Relaxed structures from a DFT study of an N vacancy near the interface of Si3N4 on the polar faces of GaN

They can include metastable forms and reference structures, such as a clean host or a free molecule. Learned potentials proposed many of the starting structures, and made any amorphous part.

A periodic cell (Ga75H21N145Si50, charge -1), relaxed in HSE06:
291
Lattice="11.4786 0 0 -0.4415 11.4701 0 -0.2932 -0.2245 23.9293" pbc="T T T"
H 7.301 10.249 0.039
N 10.166 1.196 0.469
N 0.032 6.585 0.524
N 9.193 4.368 0.684
N 6.124 4.933 0.735
N 7.012 1.924 0.822
N 3.877 2.656 0.78
N 0.783 3.519 0.825
N 2.167 8.819 0.846
N 10.54 9.601 0.791
N 4.289 11.06 0.824
N 1.689 0.396 0.885
N 3.065 5.736 0.88
N 8.302 7.322 0.922
N 5.264 8.047 0.912
N 7.426 10.366 1.031
Ga 8.757 2.461 1.248
Ga 1.781 6.988 1.344
Ga 10.138 7.797 1.332
Ga 9.238 10.943 1.328
Ga 6.528 0.232 1.443
Ga 0.405 1.648 1.361
Ga 5.7 3.13 1.39
Ga 2.608 4.025 1.42
Ga 10.969 4.833 1.394
Ga 7.842 5.52 1.432
Ga 4.762 6.223 1.399
Ga 0.844 10.142 1.396
Ga 3.376 0.881 1.463
Ga 3.91 9.298 1.516
Ga 7 8.578 1.566
N 0.353 1.716 3.344
N 8.799 2.479 3.274
N 10.971 4.803 3.325
N 1.691 7.06 3.343
N 10.104 7.818 3.304
N 9.221 10.911 3.311
N 6.533 0.168 3.404
N 3.474 0.927 3.415
N 5.654 3.233 3.36
N 2.577 3.966 3.382
N 7.873 5.521 3.363
N 4.819 6.289 3.379
N 3.907 9.335 3.432
N 0.812 10.093 3.374
N 7.002 8.585 3.471
Ga 7.013 1.97 3.948
Ga 1.679 0.425 3.981
Ga 10.091 1.213 3.994
Ga 3.904 2.712 4.025
Ga 0.808 3.486 3.983
Ga 9.213 4.244 3.968
Ga 6.103 5.002 4.009
Ga 3.024 5.774 3.956
Ga -0.053 6.572 4.003
Ga 8.351 7.304 4.007
Ga 2.117 8.829 4.022
Ga 10.527 9.617 3.976
Ga 7.455 10.402 4.008
Ga 5.229 8.053 4.059
Ga 4.343 11.134 4.056
N 7.001 1.971 5.927
N 0.804 3.495 5.944
N 9.209 4.259 5.926
N 3.016 5.787 5.933
N 10.519 9.628 5.938
N 1.681 0.439 5.96
N 10.085 1.207 5.96
N 3.897 2.727 5.977
N 6.11 5.015 5.955
N -0.073 6.565 5.954
N 8.337 7.326 5.953
N 5.221 8.077 5.994
N 2.123 8.856 5.971
N 7.447 10.397 5.962
N 4.338 11.143 6.001
Ga 6.553 0.194 6.598
Ga 3.439 0.95 6.618
Ga 0.374 1.717 6.616
Ga 8.755 2.479 6.581
Ga 5.668 3.228 6.588
Ga 2.57 4.009 6.591
Ga 10.973 4.773 6.582
Ga 7.878 5.536 6.558
Ga 4.776 6.281 6.591
Ga 1.705 7.065 6.584
Ga 10.096 7.859 6.598
Ga 6.999 8.608 6.574
Ga 3.887 9.355 6.608
Ga 0.8 10.133 6.616
Ga 9.208 10.895 6.611
N 8.746 2.493 8.537
N 5.656 3.231 8.54
N 10.979 4.785 8.535
N 7.867 5.559 8.496
N 4.777 6.282 8.54
N 1.703 7.081 8.528
N 10.096 7.896 8.549
N 6.987 8.623 8.519
N 3.879 9.353 8.548
N 6.537 0.19 8.561
N 3.434 0.959 8.573
N 0.376 1.722 8.589
N 2.564 4.012 8.55
N 0.802 10.139 8.586
N 9.201 10.902 8.572
Ga 9.193 4.298 9.126
Ga -0.067 6.594 9.138
Ga 8.321 7.348 9.121
Ga 5.222 8.08 9.132
Ga 10.073 1.222 9.192
Ga 6.98 1.975 9.192
Ga 3.884 2.745 9.211
Ga 0.818 3.509 9.233
Ga 6.117 5.011 9.154
Ga 3 5.795 9.19
Ga 2.12 8.853 9.218
Ga 7.43 10.394 9.194
Ga 4.308 11.137 9.179
Ga 1.692 0.434 9.275
Ga 10.533 9.672 9.285
N 9.182 4.35 11.049
N 8.323 7.38 11.035
N 10.044 1.244 11.131
N 6.126 4.988 11.105
N 2.988 5.809 11.131
N -0.077 6.638 11.057
N 5.23 8.06 11.066
N 4.265 11.096 11.114
N 1.695 0.424 11.246
N 6.975 1.969 11.161
N 3.877 2.76 11.165
N 0.806 3.531 11.225
N 2.128 8.836 11.175
N 7.409 10.403 11.164
N 10.536 9.743 11.316
Ga 6.455 0.166 11.735
Ga 8.761 2.573 11.697
Ga 10.943 4.872 11.659
Ga 7.854 5.629 11.726
Ga 4.783 6.268 11.684
Ga 10.069 7.898 11.735
Ga 6.981 8.592 11.706
Ga 3.912 9.287 11.749
Ga 0.336 1.712 11.841
Ga 5.644 3.224 11.777
Ga 1.658 7.056 11.819
Ga 3.462 0.963 11.861
Ga 2.58 4.058 11.906
Ga 9.11 11.003 11.874
Ga 0.912 10.106 12.014
H 3.659 1.107 13.435
H 0.209 1.521 13.383
N 8.962 2.966 13.539
N 6.079 0.038 13.572
N 10.78 5.218 13.588
N 8.066 5.786 13.642
N 4.998 6.141 13.57
N 9.963 7.83 13.629
N 6.961 8.301 13.596
N 1.376 7.149 13.736
N 4.034 8.702 13.742
N 2.896 4.324 13.774
N 9.021 -0.006 13.936
N 5.545 3.169 13.878
H -0.037 4.554 14.022
N 1.545 9.824 13.964
H 6.511 3.447 14.081
Si 9.146 4.586 14.088
H 4.233 9.637 14.123
Si 8.371 7.436 14.167
Si 5.47 7.64 14.199
Si 4.488 4.712 14.321
Si -0.244 6.858 14.266
H 0.438 2.67 14.474
Si 2.36 8.349 14.492
H 9.319 10.968 14.489
Si 5.627 1.379 14.617
Si 6.947 11.202 14.636
Si 8.869 1.724 14.697
N 0.533 3.425 15.153
N 7.289 1.404 15.25
Si 2.146 3.954 15.267
Si 0.877 10.6 15.267
N 1.512 0.805 15.51
N 9.186 4.325 15.749
N 10.656 10.655 15.671
N 3.349 2.782 15.81
N 4.66 0.547 15.932
N 10.113 1.848 15.9
N 5.668 7.701 15.908
N 8.431 7.901 15.869
N 4.593 4.951 16.023
N -0.413 6.826 16.002
N 6.555 10.241 15.973
Si 10.605 3.475 16.201
N 2.788 8.045 16.177
Si -0.109 0.806 16.306
Si 3.008 1.221 16.26
H 9.023 5.106 16.371
N 1.912 5.271 16.42
Si 7.003 8.646 16.466
H 6.69 2.781 16.589
Si 4.548 3.447 16.864
Si 9.785 7.619 16.894
Si 4.351 7.948 16.917
N 1.247 9.997 16.898
Si 5.201 10.923 16.97
Si 3.395 5.419 17.224
Si 0.454 5.776 17.156
N 5.996 2.792 17.333
Si -0.401 10.199 17.3
N 4.19 9.606 17.543
N 11.065 4.266 17.608
Si 2.47 9.161 17.631
H 6.848 6.059 17.814
N 2.579 1.341 17.895
N 10.243 8.94 17.943
N -0.156 0.293 18.005
N 9.42 6.467 18.077
N 4.049 6.708 18.12
H 8.186 2.121 18.181
N 3.562 3.977 18.184
N 6.997 8.836 18.18
N 6.609 0.165 18.287
H 1.963 0.633 18.267
Si 6.816 1.904 18.575
N 0.606 6.802 18.562
Si 7.959 6.033 18.783
Si 7.261 10.44 18.943
Si 2.801 2.655 18.951
Si 10.124 3.868 19.103
N 9.946 2.282 19.286
Si 10.374 0.744 19.443
N 8.447 4.532 19.405
Si 10.588 6.521 19.377
N 2.13 8.825 19.381
N 8.916 10.717 19.51
Si 10.051 9.319 19.648
Si 6.447 8.159 19.737
Si 4.272 6.221 19.835
Si 1.603 7.236 19.935
N 4.029 2.066 19.98
N 1.49 2.989 20.032
N 11.028 5.004 20.07
N 6.572 2.581 20.173
N 5.435 4.878 20.177
N 7.465 6.889 20.226
N 2.567 5.827 20.256
N 9.875 7.77 20.319
N 4.859 7.855 20.331
Si 7.171 4.168 20.446
N 6.522 9.785 20.351
N 2.253 0.223 20.496
Si 5.014 3.231 20.634
Si 1.192 4.611 20.611
N -0.063 9.862 20.598
Si 3.995 0.479 20.66
Si 1.683 9.99 20.655
Si 4.589 9.547 20.956
Si 1.227 1.509 21.062
H -0.398 10.701 21.106
N 11.073 0.835 21.23
N 0.688 7.318 21.534
Si 8.671 7.356 21.457
H 0.137 8.176 21.494
N 2.984 9.65 21.901
Si 7.188 10.055 21.934
N 8.357 0.223 22.208
N 7.376 4.309 22.188
N 4.606 3.478 22.317
N 0.807 4.773 22.325
N 9.548 5.991 22.347
N 8.141 8.705 22.319
N 4.155 0.812 22.392
Si 9.841 1.197 22.502
N 10.142 2.984 22.542
N 5.45 10.005 22.476
H 7.587 0.79 22.579
N 1.733 2.224 22.555
H 5.406 6.035 22.553
Si -0.161 6.175 22.607
Si 8.992 4.356 22.834
Si 5.772 4.648 22.901
Si 3.493 2.285 22.969
Si 0.417 3.285 23.024
Si 3.978 10.724 23.009
H 10.188 9.378 23.701
H 7.95 7.268 23.843
H 5.008 7.908 23.825
H 1.963 8.631 23.755

A periodic cell (Ga75H21N145Si50, charge -2, net moment 1 μB), relaxed in HSE06:
291
Lattice="11.4786 0 0 -0.4415 11.4701 0 -0.2932 -0.2245 23.9293" pbc="T T T"
H 7.302 10.244 0.033
N 10.169 1.194 0.455
N 0.036 6.586 0.512
N 9.192 4.369 0.675
N 6.125 4.931 0.731
N 7.011 1.922 0.805
N 3.876 2.656 0.775
N 0.783 3.519 0.819
N 2.169 8.818 0.84
N 10.541 9.6 0.783
N 4.288 11.059 0.819
N 1.691 0.395 0.871
N 3.067 5.736 0.865
N 8.302 7.323 0.914
N 5.265 8.046 0.905
N 7.426 10.365 1.023
Ga 8.756 2.459 1.247
Ga 1.783 6.987 1.343
Ga 10.14 7.797 1.331
Ga 9.241 10.942 1.327
Ga 6.531 0.233 1.443
Ga 0.406 1.645 1.358
Ga 5.702 3.127 1.39
Ga 2.608 4.028 1.42
Ga 10.968 4.834 1.393
Ga 7.844 5.521 1.431
Ga 4.762 6.222 1.4
Ga 0.845 10.142 1.395
Ga 3.374 0.88 1.464
Ga 3.911 9.297 1.515
Ga 7 8.577 1.566
N 0.355 1.715 3.337
N 8.798 2.479 3.266
N 10.972 4.803 3.32
N 1.692 7.059 3.337
N 10.106 7.818 3.299
N 9.222 10.912 3.304
N 6.534 0.168 3.4
N 3.475 0.927 3.411
N 5.655 3.232 3.355
N 2.578 3.967 3.378
N 7.873 5.522 3.359
N 4.818 6.288 3.375
N 3.908 9.335 3.428
N 0.813 10.093 3.368
N 7.001 8.585 3.467
Ga 1.68 0.425 3.984
Ga 10.091 1.215 3.992
Ga 7.015 1.971 3.952
Ga 3.904 2.712 4.025
Ga 0.808 3.485 3.984
Ga 9.213 4.244 3.969
Ga 6.105 5.001 4.01
Ga 3.024 5.774 3.96
Ga -0.052 6.572 4.001
Ga 8.353 7.305 4.008
Ga 2.118 8.829 4.022
Ga 10.527 9.617 3.977
Ga 7.457 10.403 4.009
Ga 5.229 8.053 4.06
Ga 4.345 11.134 4.056
N 7.002 1.971 5.928
N 0.807 3.495 5.944
N 9.211 4.259 5.926
N 3.018 5.786 5.934
N 10.522 9.628 5.938
N 1.684 0.44 5.959
N 10.087 1.207 5.957
N 3.899 2.728 5.976
N 6.111 5.015 5.955
N -0.07 6.564 5.951
N 8.338 7.325 5.952
N 5.223 8.078 5.994
N 2.125 8.856 5.97
N 7.448 10.397 5.962
N 4.339 11.144 6.001
Ga 6.556 0.195 6.601
Ga 3.441 0.95 6.62
Ga 0.375 1.717 6.619
Ga 8.758 2.479 6.583
Ga 5.67 3.228 6.591
Ga 2.571 4.009 6.594
Ga 10.975 4.773 6.583
Ga 7.88 5.536 6.56
Ga 4.778 6.281 6.593
Ga 1.706 7.066 6.586
Ga 10.098 7.857 6.597
Ga 7.001 8.608 6.576
Ga 3.888 9.356 6.61
Ga 0.803 10.135 6.618
Ga 9.211 10.896 6.611
N 8.747 2.494 8.541
N 5.656 3.233 8.546
N 10.981 4.787 8.54
N 7.868 5.561 8.5
N 4.778 6.285 8.544
N 1.705 7.083 8.531
N 10.097 7.895 8.549
N 6.988 8.624 8.522
N 6.537 0.192 8.566
N 3.436 0.961 8.578
N 0.378 1.723 8.595
N 2.566 4.014 8.556
N 3.88 9.354 8.552
N 0.806 10.143 8.591
N 9.203 10.904 8.575
Ga 9.195 4.299 9.128
Ga -0.066 6.596 9.139
Ga 8.323 7.35 9.122
Ga 5.224 8.082 9.135
Ga 10.076 1.224 9.195
Ga 6.982 1.976 9.194
Ga 3.885 2.746 9.214
Ga 0.819 3.51 9.236
Ga 6.118 5.014 9.155
Ga 3.001 5.797 9.192
Ga 2.121 8.854 9.221
Ga 7.433 10.396 9.194
Ga 4.31 11.138 9.18
Ga 1.695 0.438 9.281
Ga 10.536 9.672 9.284
N 8.325 7.381 11.04
N 10.048 1.246 11.138
N 9.183 4.351 11.055
N 6.128 4.991 11.109
N 2.99 5.811 11.137
N -0.075 6.639 11.062
N 5.233 8.061 11.073
N 4.266 11.098 11.12
N 6.977 1.97 11.168
N 3.88 2.764 11.172
N 0.808 3.533 11.232
N 2.131 8.837 11.182
N 7.413 10.403 11.168
N 1.705 0.43 11.265
N 10.543 9.744 11.321
Ga 6.46 0.165 11.733
Ga 8.763 2.574 11.698
Ga 10.945 4.873 11.658
Ga 7.856 5.63 11.726
Ga 4.785 6.269 11.684
Ga 10.072 7.903 11.734
Ga 6.984 8.595 11.707
Ga 3.914 9.288 11.749
Ga 0.338 1.715 11.846
Ga 5.648 3.228 11.776
Ga 1.66 7.058 11.82
Ga 3.474 0.969 11.864
Ga 2.579 4.06 11.906
Ga 9.118 11.001 11.871
Ga 0.913 10.109 12.016
H 3.728 1.132 13.45
H 0.205 1.539 13.392
N 8.959 2.968 13.545
N 6.077 0.023 13.57
N 10.779 5.22 13.592
N 8.065 5.788 13.647
N 4.997 6.14 13.575
N 9.964 7.831 13.632
N 6.96 8.301 13.602
N 1.376 7.149 13.742
N 2.894 4.324 13.779
N 4.034 8.697 13.75
N 5.538 3.17 13.881
N 9.011 0.003 13.955
H -0.038 4.555 14.022
N 1.555 9.824 13.977
H 6.504 3.441 14.091
Si 9.145 4.588 14.089
H 4.234 9.635 14.126
Si 8.372 7.436 14.167
Si 5.471 7.638 14.201
Si 4.487 4.71 14.321
Si -0.244 6.859 14.266
H 0.432 2.674 14.472
Si 2.362 8.348 14.497
H 9.31 10.974 14.498
Si 5.596 1.369 14.593
Si 6.939 11.208 14.642
Si 8.855 1.727 14.702
N 7.266 1.411 15.245
N 0.531 3.422 15.159
Si 2.144 3.952 15.268
Si 0.878 10.598 15.272
N 1.507 0.806 15.513
N 10.656 10.653 15.676
N 3.345 2.78 15.813
N 9.185 4.328 15.752
N 4.649 0.538 15.93
N 10.103 1.848 15.907
N 5.668 7.7 15.912
N 8.431 7.904 15.871
N 4.592 4.948 16.024
N -0.413 6.828 16.005
N 6.551 10.243 15.978
Si 10.601 3.474 16.201
N 2.787 8.042 16.185
Si -0.115 0.806 16.304
Si 3.003 1.219 16.261
H 9.021 5.108 16.374
N 1.911 5.269 16.424
Si 7.002 8.648 16.465
H 6.654 2.68 16.565
Si 4.547 3.444 16.863
Si 9.786 7.622 16.894
Si 4.351 7.947 16.92
N 1.249 10.001 16.906
Si 5.196 10.923 16.971
Si 3.396 5.417 17.223
Si 0.452 5.777 17.156
N 5.987 2.775 17.332
Si -0.399 10.201 17.305
N 4.19 9.604 17.549
N 11.063 4.267 17.608
Si 2.47 9.159 17.633
H 6.849 6.061 17.809
N 2.577 1.339 17.896
N 10.245 8.941 17.945
N -0.157 0.296 18.006
N 9.42 6.47 18.077
N 4.051 6.705 18.121
H 8.18 2.118 18.18
N 3.564 3.977 18.185
N 6.998 8.835 18.18
N 6.606 0.164 18.288
H 1.956 0.634 18.267
Si 6.811 1.903 18.577
N 0.606 6.802 18.562
Si 7.958 6.034 18.78
Si 2.801 2.655 18.95
Si 7.259 10.439 18.941
Si 10.121 3.869 19.1
N 9.941 2.284 19.282
Si 10.373 0.747 19.443
N 8.444 4.532 19.399
Si 10.587 6.522 19.377
N 2.13 8.823 19.382
N 8.914 10.718 19.509
Si 10.049 9.32 19.648
Si 6.447 8.159 19.737
Si 4.272 6.22 19.835
Si 1.603 7.235 19.935
N 4.027 2.067 19.98
N 1.487 2.989 20.026
N 11.026 5.004 20.067
N 6.57 2.583 20.172
N 5.434 4.878 20.172
N 7.463 6.887 20.223
N 2.567 5.826 20.254
N 9.873 7.771 20.317
N 4.858 7.854 20.33
N 6.519 9.785 20.348
Si 7.169 4.17 20.444
N 2.251 0.222 20.493
Si 5.012 3.232 20.633
Si 1.189 4.61 20.609
N -0.064 9.863 20.597
Si 3.993 0.479 20.659
Si 1.683 9.989 20.654
Si 4.588 9.549 20.953
Si 1.226 1.509 21.059
H -0.398 10.704 21.103
N 11.072 0.835 21.223
N 0.688 7.317 21.528
Si 8.67 7.354 21.456
H 0.138 8.175 21.491
N 2.983 9.652 21.896
Si 7.186 10.058 21.932
N 8.354 0.224 22.202
N 7.375 4.311 22.183
N 4.604 3.479 22.313
N 0.805 4.773 22.319
N 9.547 5.991 22.339
N 8.137 8.706 22.31
N 4.153 0.812 22.387
Si 9.842 1.196 22.503
N 1.733 2.225 22.547
N 10.142 2.985 22.532
H 5.405 6.031 22.546
N 5.447 10.007 22.47
H 7.591 0.785 22.596
Si -0.161 6.175 22.607
Si 8.992 4.355 22.831
Si 5.772 4.646 22.903
Si 3.492 2.285 22.968
Si 0.416 3.285 23.021
Si 3.976 10.725 23.009
H 1.964 8.63 23.749
H 10.193 9.378 23.693
H 7.949 7.267 23.836
H 5.008 7.905 23.819
